Relaxed surfaces of AlCoFe6 (R-3m)

Miller indices refer to the conventional cell with roughly a = 8.1 Å, c = 5.0 Å. A slab's termination, or an adsorbate's site, needn't be the most stable one. Unless it was free, the lattice is the bulk crystal's, which may come from another functional.

A (10-11) slab (3 Al, 3 Co and 18 Fe atoms, net moment 49.4 μB), relaxed in RPBE with the first 12 atoms held:
24
Lattice="5.0189 0 0 -1.6852 4.7275 0 0 0 24.3375" pbc="T T F"
Fe 0.801 1.135 5.789
Fe 3.312 1.242 5.857
Fe 0.058 3.536 5.857
Co 2.559 3.629 5.889
Fe 2.527 0.025 7.841
Fe -0.825 2.389 7.841
Fe 0.021 0.03 7.857
Al 1.678 2.379 7.856
Co 0.861 1.221 9.899
Fe 3.37 1.221 9.899
Fe 0.018 3.585 9.899
Fe 2.528 3.585 9.899
Fe 2.547 0.054 11.925
Fe -0.805 2.417 11.925
Fe 1.701 2.412 11.936
Al 0.037 0.053 11.952
Fe 3.391 1.246 13.956
Fe 0.887 1.258 14.029
Fe 0.035 3.613 13.956
Co 2.534 3.594 14.003
Fe 2.535 0.087 15.928
Fe -0.769 2.417 15.928
Fe 0.03 0.042 16.005
Al 1.747 2.477 16.206

A (10-11) slab with H added as an adsorbate (9 Al, 9 Co, 54 Fe and 1 H atoms, net moment 148.4 μB), relaxed in RPBE with the first 36 atoms held:
73
Lattice="-6.7041 4.7275 0 -1.6485 -9.455 0 0 0 24.3375" pbc="T T F"
Al -4.922 -6.98 5.635
Al -6.607 -2.252 5.635
Al -1.588 -2.252 5.635
Fe -8.323 -4.685 5.832
Fe -3.304 -4.685 5.832
Fe -4.989 0.042 5.832
Fe -2.418 -7.037 5.902
Fe -5.817 -4.64 5.902
Fe -4.103 -2.31 5.902
Fe -7.502 0.087 5.902
Fe -2.483 0.087 5.902
Fe -5.788 2.418 5.902
Co -4.132 -5.86 7.834
Fe -7.467 -3.471 7.812
Fe -2.448 -3.471 7.812
Co -5.817 -1.132 7.834
Co -0.799 -1.132 7.834
Fe -4.133 1.256 7.812
Fe -3.277 -8.209 7.874
Fe -6.632 -5.843 7.874
Fe -1.613 -5.843 7.874
Fe -4.962 -3.481 7.874
Fe -3.298 -1.115 7.874
Fe -6.647 1.246 7.874
Fe -4.964 -7.039 9.899
Fe -2.454 -7.039 9.899
Al -8.316 -4.675 9.899
Fe -5.806 -4.675 9.899
Al -3.297 -4.675 9.899
Fe -6.649 -2.312 9.899
Fe -4.14 -2.312 9.899
Fe -1.63 -2.312 9.899
Fe -7.492 0.052 9.899
Al -4.982 0.052 9.899
Fe -2.473 0.052 9.899
Fe -5.825 2.416 9.899
Fe -3.294 -8.237 11.936
Fe -6.655 -5.868 11.934
Fe -4.143 -5.877 11.937
Fe -1.635 -5.866 11.937
Co -7.488 -3.5 11.934
Fe -4.977 -3.508 11.935
Co -2.467 -3.501 11.935
Fe -5.83 -1.146 11.935
Fe -3.323 -1.141 11.939
Fe -0.813 -1.149 11.93
Fe -6.662 1.22 11.939
Co -4.154 1.227 11.936
Al -4.992 -7.077 13.984
Fe -2.472 -7.064 13.996
Fe -8.334 -4.695 13.97
Fe -5.824 -4.702 13.977
Fe -3.311 -4.695 13.978
Al -6.673 -2.344 13.98
Fe -4.162 -2.343 14.004
Al -1.658 -2.347 13.979
Fe -7.509 0.03 13.998
Fe -4.999 0.034 13.98
Fe -2.493 0.025 13.996
Fe -5.841 2.399 14.004
Co -4.081 -5.846 15.942
Co -5.797 -1.083 15.949
Co -0.794 -1.093 15.94
Fe -3.349 -8.219 15.978
Fe -6.618 -5.901 15.999
Fe -1.592 -5.913 15.981
Fe -7.555 -3.581 16.033
Fe -2.539 -3.583 16.047
Fe -5.049 -3.489 15.996
Fe -3.286 -1.194 15.983
Fe -4.222 1.148 16.05
Fe -6.718 1.259 15.983
H -6.308 -4.377 16.984

A (10-11) slab with H added as an adsorbate (9 Al, 9 Co, 54 Fe and 1 H atoms, net moment 148.5 μB), relaxed in RPBE with the first 36 atoms held:
73
Lattice="-6.7041 4.7275 0 -1.6485 -9.455 0 0 0 24.3375" pbc="T T F"
Al -4.922 -6.98 5.635
Al -6.607 -2.252 5.635
Al -1.588 -2.252 5.635
Fe -8.323 -4.685 5.832
Fe -3.304 -4.685 5.832
Fe -4.989 0.042 5.832
Fe -2.418 -7.037 5.902
Fe -5.817 -4.64 5.902
Fe -4.103 -2.31 5.902
Fe -7.502 0.087 5.902
Fe -2.483 0.087 5.902
Fe -5.788 2.418 5.902
Co -4.132 -5.86 7.834
Fe -7.467 -3.471 7.812
Fe -2.448 -3.471 7.812
Co -5.817 -1.132 7.834
Co -0.799 -1.132 7.834
Fe -4.133 1.256 7.812
Fe -3.277 -8.209 7.874
Fe -6.632 -5.843 7.874
Fe -1.613 -5.843 7.874
Fe -4.962 -3.481 7.874
Fe -3.298 -1.115 7.874
Fe -6.647 1.246 7.874
Fe -4.964 -7.039 9.899
Fe -2.454 -7.039 9.899
Al -8.316 -4.675 9.899
Fe -5.806 -4.675 9.899
Al -3.297 -4.675 9.899
Fe -6.649 -2.312 9.899
Fe -4.14 -2.312 9.899
Fe -1.63 -2.312 9.899
Fe -7.492 0.052 9.899
Al -4.982 0.052 9.899
Fe -2.473 0.052 9.899
Fe -5.825 2.416 9.899
Fe -3.294 -8.236 11.935
Fe -6.655 -5.867 11.934
Fe -4.144 -5.876 11.936
Fe -1.637 -5.865 11.935
Co -7.49 -3.501 11.931
Fe -4.978 -3.508 11.934
Co -2.469 -3.5 11.936
Fe -5.828 -1.145 11.934
Fe -3.32 -1.139 11.935
Fe -0.81 -1.146 11.938
Fe -6.665 1.219 11.935
Co -4.156 1.225 11.938
Al -4.994 -7.076 13.982
Fe -2.479 -7.06 13.992
Fe -8.328 -4.686 13.987
Fe -5.823 -4.699 13.988
Fe -3.316 -4.692 13.98
Al -6.68 -2.344 13.967
Fe -4.16 -2.338 13.991
Al -1.657 -2.343 13.985
Fe -7.514 0.029 13.994
Fe -5.006 0.027 13.985
Fe -2.494 0.028 13.992
Fe -5.847 2.393 13.992
Co -4.116 -5.821 15.943
Fe -3.362 -8.213 15.977
Fe -6.613 -5.916 15.974
Fe -1.625 -5.901 15.987
Fe -2.54 -3.583 16.049
Fe -5.051 -3.485 15.999
Fe -3.27 -1.186 15.973
Co -5.815 -1.11 15.97
Co -0.773 -1.083 15.951
Fe -6.73 1.251 15.976
Fe -7.533 -3.568 16.062
Fe -4.228 1.136 16.051
H -6.317 -2.518 16.94

A (10-11) slab with H added as an adsorbate (9 Al, 9 Co, 54 Fe and 1 H atoms, net moment 148.2 μB), relaxed in RPBE with the first 36 atoms held:
73
Lattice="-6.7041 4.7275 0 -1.6485 -9.455 0 0 0 24.3375" pbc="T T F"
Fe -7.552 -3.592 5.789
Fe -2.533 -3.592 5.789
Fe -4.218 1.135 5.789
Fe -3.356 -8.213 5.857
Fe -6.61 -5.919 5.857
Fe -1.591 -5.919 5.857
Co -4.108 -5.826 5.889
Fe -5.041 -3.486 5.857
Fe -3.276 -1.191 5.857
Co -5.793 -1.098 5.889
Co -0.774 -1.098 5.889
Fe -6.726 1.242 5.857
Fe -2.474 -7.066 7.841
Fe -5.825 -4.703 7.841
Fe -4.159 -2.338 7.841
Fe -7.51 0.025 7.841
Fe -2.491 0.025 7.841
Fe -5.844 2.389 7.841
Al -4.99 -7.076 7.856
Fe -8.331 -4.697 7.857
Fe -3.312 -4.697 7.857
Al -6.675 -2.348 7.856
Al -1.656 -2.348 7.856
Fe -4.998 0.03 7.857
Fe -3.297 -8.234 9.899
Fe -6.649 -5.87 9.899
Fe -4.14 -5.87 9.899
Fe -1.63 -5.87 9.899
Co -7.492 -3.507 9.899
Fe -4.982 -3.507 9.899
Co -2.473 -3.507 9.899
Fe -5.825 -1.143 9.899
Fe -3.315 -1.143 9.899
Fe -0.806 -1.143 9.899
Fe -6.667 1.221 9.899
Co -4.158 1.221 9.899
Fe -4.96 -7.049 11.935
Fe -2.449 -7.043 11.927
Al -8.31 -4.68 11.948
Fe -5.798 -4.677 11.927
Fe -6.646 -2.318 11.934
Fe -4.137 -2.32 11.929
Fe -1.629 -2.321 11.933
Fe -2.467 0.049 11.926
Fe -7.482 0.054 11.931
Fe -5.82 2.41 11.927
Al -3.288 -4.68 11.951
Al -4.975 0.046 11.952
Fe -6.619 -5.851 13.946
Fe -3.268 -8.217 13.96
Co -4.12 -5.866 13.997
Fe -1.597 -5.85 13.958
Fe -7.458 -3.475 14.016
Fe -4.957 -3.499 13.978
Fe -2.432 -3.481 14.024
Co -5.804 -1.146 14.003
Fe -3.289 -1.131 13.957
Co -0.793 -1.143 13.995
Fe -6.629 1.245 13.975
Fe -4.122 1.245 14.021
Fe -2.384 -7.051 15.93
Fe -4.076 -2.337 15.941
Fe -7.461 0.068 15.942
Fe -2.459 0.061 15.928
Fe -8.304 -4.693 15.985
Fe -5.797 -4.687 15.974
Fe -3.276 -4.697 15.993
Fe -4.966 0.027 15.993
Fe -5.742 2.418 15.975
Al -4.864 -7.017 16.156
Al -6.575 -2.287 16.193
Al -1.55 -2.273 16.191
H -7.055 -5.54 16.937

A (10-11) slab with CO added as an adsorbate (9 Al, 1 C, 9 Co, 54 Fe and 1 O atoms, net moment 147 μB), relaxed in RPBE with the first 36 atoms held:
74
Lattice="-6.7041 4.7275 0 -1.6485 -9.455 0 0 0 24.3375" pbc="T T F"
Fe -7.552 -3.592 5.789
Fe -2.533 -3.592 5.789
Fe -4.218 1.135 5.789
Fe -3.356 -8.213 5.857
Fe -6.61 -5.919 5.857
Fe -1.591 -5.919 5.857
Co -4.108 -5.826 5.889
Fe -5.041 -3.486 5.857
Fe -3.276 -1.191 5.857
Co -5.793 -1.098 5.889
Co -0.774 -1.098 5.889
Fe -6.726 1.242 5.857
Fe -2.474 -7.066 7.841
Fe -5.825 -4.703 7.841
Fe -4.159 -2.338 7.841
Fe -7.51 0.025 7.841
Fe -2.491 0.025 7.841
Fe -5.844 2.389 7.841
Al -4.99 -7.076 7.856
Fe -8.331 -4.697 7.857
Fe -3.312 -4.697 7.857
Al -6.675 -2.348 7.856
Al -1.656 -2.348 7.856
Fe -4.998 0.03 7.857
Fe -3.297 -8.234 9.899
Fe -6.649 -5.87 9.899
Fe -4.14 -5.87 9.899
Fe -1.63 -5.87 9.899
Co -7.492 -3.507 9.899
Fe -4.982 -3.507 9.899
Co -2.473 -3.507 9.899
Fe -5.825 -1.143 9.899
Fe -3.315 -1.143 9.899
Fe -0.806 -1.143 9.899
Fe -6.667 1.221 9.899
Co -4.158 1.221 9.899
Fe -4.964 -7.044 11.934
Fe -2.454 -7.04 11.925
Al -8.316 -4.676 11.949
Fe -5.805 -4.675 11.935
Fe -6.651 -2.316 11.933
Fe -4.137 -2.312 11.927
Fe -1.632 -2.317 11.935
Fe -7.488 0.052 11.925
Fe -2.471 0.052 11.924
Fe -5.824 2.415 11.926
Al -3.294 -4.677 11.95
Al -4.979 0.052 11.951
Fe -3.273 -8.214 13.957
Co -4.132 -5.853 14.004
Fe -6.625 -5.846 13.96
Fe -1.608 -5.849 13.953
Fe -7.464 -3.479 14.009
Fe -4.962 -3.486 13.966
Fe -2.448 -3.474 14.026
Co -5.808 -1.142 13.996
Fe -3.286 -1.112 13.961
Co -0.792 -1.136 14.001
Fe -6.65 1.236 13.962
Fe -4.133 1.26 14.018
Fe -2.408 -7.039 15.925
Fe -4.081 -2.289 15.929
Fe -5.778 2.392 15.917
Fe -8.288 -4.686 15.996
Fe -5.8 -4.656 16.02
Fe -3.298 -4.679 16.005
Fe -4.977 0.034 15.989
Fe -7.491 0.051 15.951
Fe -2.472 0.099 15.952
Al -6.592 -2.319 16.149
Al -4.913 -6.948 16.153
Al -1.569 -2.259 16.185
C -5.807 -4.663 17.792
O -5.812 -4.669 18.965

A (10-11) slab with CO added as an adsorbate (9 Al, 1 C, 9 Co, 54 Fe and 1 O atoms, net moment 147.5 μB), relaxed in RPBE with the first 36 atoms held:
74
Lattice="-6.7041 4.7275 0 -1.6485 -9.455 0 0 0 24.3375" pbc="T T F"
Al -4.922 -6.98 5.635
Al -6.607 -2.252 5.635
Al -1.588 -2.252 5.635
Fe -8.323 -4.685 5.832
Fe -3.304 -4.685 5.832
Fe -4.989 0.042 5.832
Fe -2.418 -7.037 5.902
Fe -5.817 -4.64 5.902
Fe -4.103 -2.31 5.902
Fe -7.502 0.087 5.902
Fe -2.483 0.087 5.902
Fe -5.788 2.418 5.902
Co -4.132 -5.86 7.834
Fe -7.467 -3.471 7.812
Fe -2.448 -3.471 7.812
Co -5.817 -1.132 7.834
Co -0.799 -1.132 7.834
Fe -4.133 1.256 7.812
Fe -3.277 -8.209 7.874
Fe -6.632 -5.843 7.874
Fe -1.613 -5.843 7.874
Fe -4.962 -3.481 7.874
Fe -3.298 -1.115 7.874
Fe -6.647 1.246 7.874
Fe -4.964 -7.039 9.899
Fe -2.454 -7.039 9.899
Al -8.316 -4.675 9.899
Fe -5.806 -4.675 9.899
Al -3.297 -4.675 9.899
Fe -6.649 -2.312 9.899
Fe -4.14 -2.312 9.899
Fe -1.63 -2.312 9.899
Fe -7.492 0.052 9.899
Al -4.982 0.052 9.899
Fe -2.473 0.052 9.899
Fe -5.825 2.416 9.899
Fe -3.295 -8.234 11.934
Fe -6.653 -5.866 11.934
Fe -4.145 -5.874 11.934
Fe -1.636 -5.864 11.936
Co -7.49 -3.5 11.932
Fe -4.978 -3.508 11.935
Co -2.47 -3.499 11.936
Fe -0.815 -1.152 11.926
Fe -5.828 -1.144 11.931
Fe -3.323 -1.138 11.94
Fe -6.664 1.217 11.94
Co -4.156 1.228 11.937
Al -4.989 -7.07 13.979
Fe -2.473 -7.062 13.988
Fe -8.34 -4.704 13.951
Fe -5.826 -4.697 13.987
Fe -3.313 -4.692 13.976
Al -6.669 -2.335 13.965
Fe -4.159 -2.341 14.004
Al -1.658 -2.346 13.98
Fe -7.517 0.027 14.004
Fe -4.996 0.038 13.981
Fe -2.486 0.035 14
Fe -5.841 2.4 14
Co -4.11 -5.822 15.93
Co -5.784 -1.079 15.94
Co -0.777 -1.096 15.939
Fe -3.323 -8.2 16
Fe -6.615 -5.88 15.999
Fe -1.594 -5.931 16.009
Fe -7.532 -3.56 15.983
Fe -2.539 -3.594 16.045
Fe -5.056 -3.489 16.008
Fe -3.274 -1.179 15.977
Fe -4.207 1.158 16.046
Fe -6.72 1.252 15.977
C -7.419 -3.406 17.757
O -7.363 -3.332 18.925

A (10-11) slab with CO added as an adsorbate (9 Al, 1 C, 9 Co, 54 Fe and 1 O atoms, net moment 147.6 μB), relaxed in RPBE with the first 36 atoms held:
74
Lattice="-6.7041 4.7275 0 -1.6485 -9.455 0 0 0 24.3375" pbc="T T F"
Al -4.922 -6.98 5.635
Al -6.607 -2.252 5.635
Al -1.588 -2.252 5.635
Fe -8.323 -4.685 5.832
Fe -3.304 -4.685 5.832
Fe -4.989 0.042 5.832
Fe -2.418 -7.037 5.902
Fe -5.817 -4.64 5.902
Fe -4.103 -2.31 5.902
Fe -7.502 0.087 5.902
Fe -2.483 0.087 5.902
Fe -5.788 2.418 5.902
Co -4.132 -5.86 7.834
Fe -7.467 -3.471 7.812
Fe -2.448 -3.471 7.812
Co -5.817 -1.132 7.834
Co -0.799 -1.132 7.834
Fe -4.133 1.256 7.812
Fe -3.277 -8.209 7.874
Fe -6.632 -5.843 7.874
Fe -1.613 -5.843 7.874
Fe -4.962 -3.481 7.874
Fe -3.298 -1.115 7.874
Fe -6.647 1.246 7.874
Fe -4.964 -7.039 9.899
Fe -2.454 -7.039 9.899
Al -8.316 -4.675 9.899
Fe -5.806 -4.675 9.899
Al -3.297 -4.675 9.899
Fe -6.649 -2.312 9.899
Fe -4.14 -2.312 9.899
Fe -1.63 -2.312 9.899
Fe -7.492 0.052 9.899
Al -4.982 0.052 9.899
Fe -2.473 0.052 9.899
Fe -5.825 2.416 9.899
Fe -3.296 -8.233 11.938
Fe -6.657 -5.863 11.938
Fe -4.148 -5.873 11.938
Fe -1.64 -5.864 11.936
Co -7.494 -3.501 11.925
Fe -4.981 -3.508 11.936
Co -2.473 -3.498 11.939
Fe -5.829 -1.14 11.927
Fe -3.323 -1.141 11.937
Fe -0.815 -1.146 11.937
Fe -6.671 1.22 11.937
Co -4.16 1.228 11.939
Al -6.681 -2.339 13.942
Al -4.998 -7.071 13.984
Fe -2.483 -7.056 13.998
Fe -8.336 -4.687 13.977
Fe -5.829 -4.697 13.997
Fe -3.32 -4.691 13.987
Fe -4.165 -2.334 13.996
Al -1.663 -2.342 13.991
Fe -7.52 0.032 13.996
Fe -5.007 0.034 13.964
Fe -2.499 0.031 13.998
Fe -5.852 2.395 13.999
Co -4.118 -5.816 15.94
Co -0.774 -1.074 15.947
Fe -3.368 -8.206 15.986
Fe -6.621 -5.912 15.986
Fe -1.615 -5.92 16.025
Fe -7.53 -3.539 16.019
Fe -5.056 -3.495 16.025
Fe -3.288 -1.194 15.977
Co -5.834 -1.132 15.953
Fe -4.243 1.124 16.03
Fe -6.746 1.245 15.976
Fe -2.548 -3.59 16.054
C -6.67 -2.309 17.331
O -6.629 -2.251 18.53

A (10-11) slab (9 Al, 9 Co and 54 Fe atoms, net moment 148.6 μB), relaxed in RPBE with the first 36 atoms held:
72
Lattice="-6.7041 4.7275 0 -1.6485 -9.455 0 0 0 24.3375" pbc="T T F"
Fe -7.552 -3.592 5.789
Fe -2.533 -3.592 5.789
Fe -4.218 1.135 5.789
Fe -3.356 -8.213 5.857
Fe -6.61 -5.919 5.857
Fe -1.591 -5.919 5.857
Co -4.108 -5.826 5.889
Fe -5.041 -3.486 5.857
Fe -3.276 -1.191 5.857
Co -5.793 -1.098 5.889
Co -0.774 -1.098 5.889
Fe -6.726 1.242 5.857
Fe -2.474 -7.066 7.841
Fe -5.825 -4.703 7.841
Fe -4.159 -2.338 7.841
Fe -7.51 0.025 7.841
Fe -2.491 0.025 7.841
Fe -5.844 2.389 7.841
Al -4.99 -7.076 7.856
Fe -8.331 -4.697 7.857
Fe -3.312 -4.697 7.857
Al -6.675 -2.348 7.856
Al -1.656 -2.348 7.856
Fe -4.998 0.03 7.857
Fe -3.297 -8.234 9.899
Fe -6.649 -5.87 9.899
Fe -4.14 -5.87 9.899
Fe -1.63 -5.87 9.899
Co -7.492 -3.507 9.899
Fe -4.982 -3.507 9.899
Co -2.473 -3.507 9.899
Fe -5.825 -1.143 9.899
Fe -3.315 -1.143 9.899
Fe -0.806 -1.143 9.899
Fe -6.667 1.221 9.899
Co -4.158 1.221 9.899
Fe -4.964 -7.045 11.937
Fe -2.452 -7.04 11.925
Fe -5.803 -4.676 11.925
Fe -6.65 -2.317 11.937
Fe -4.137 -2.312 11.925
Fe -1.631 -2.317 11.936
Fe -7.488 0.052 11.925
Fe -2.47 0.051 11.925
Fe -5.822 2.415 11.925
Al -8.313 -4.677 11.953
Al -3.294 -4.677 11.953
Al -4.979 0.051 11.953
Fe -3.273 -8.212 13.957
Co -4.129 -5.865 14.004
Fe -6.628 -5.845 13.957
Fe -1.609 -5.846 13.956
Fe -7.462 -3.473 14.029
Fe -4.958 -3.485 13.958
Fe -2.443 -3.473 14.03
Co -5.814 -1.138 14.004
Fe -3.294 -1.118 13.957
Co -0.796 -1.138 14.003
Fe -6.644 1.242 13.958
Fe -4.128 1.254 14.03
Fe -2.41 -7.042 15.931
Fe -5.812 -4.648 15.93
Fe -4.094 -2.313 15.931
Fe -7.497 0.078 15.932
Fe -2.478 0.081 15.932
Fe -5.781 2.412 15.93
Fe -8.317 -4.691 16.007
Fe -3.297 -4.69 16.008
Fe -4.983 0.036 16.01
Al -4.913 -6.984 16.207
Al -6.598 -2.259 16.208
Al -1.579 -2.258 16.207
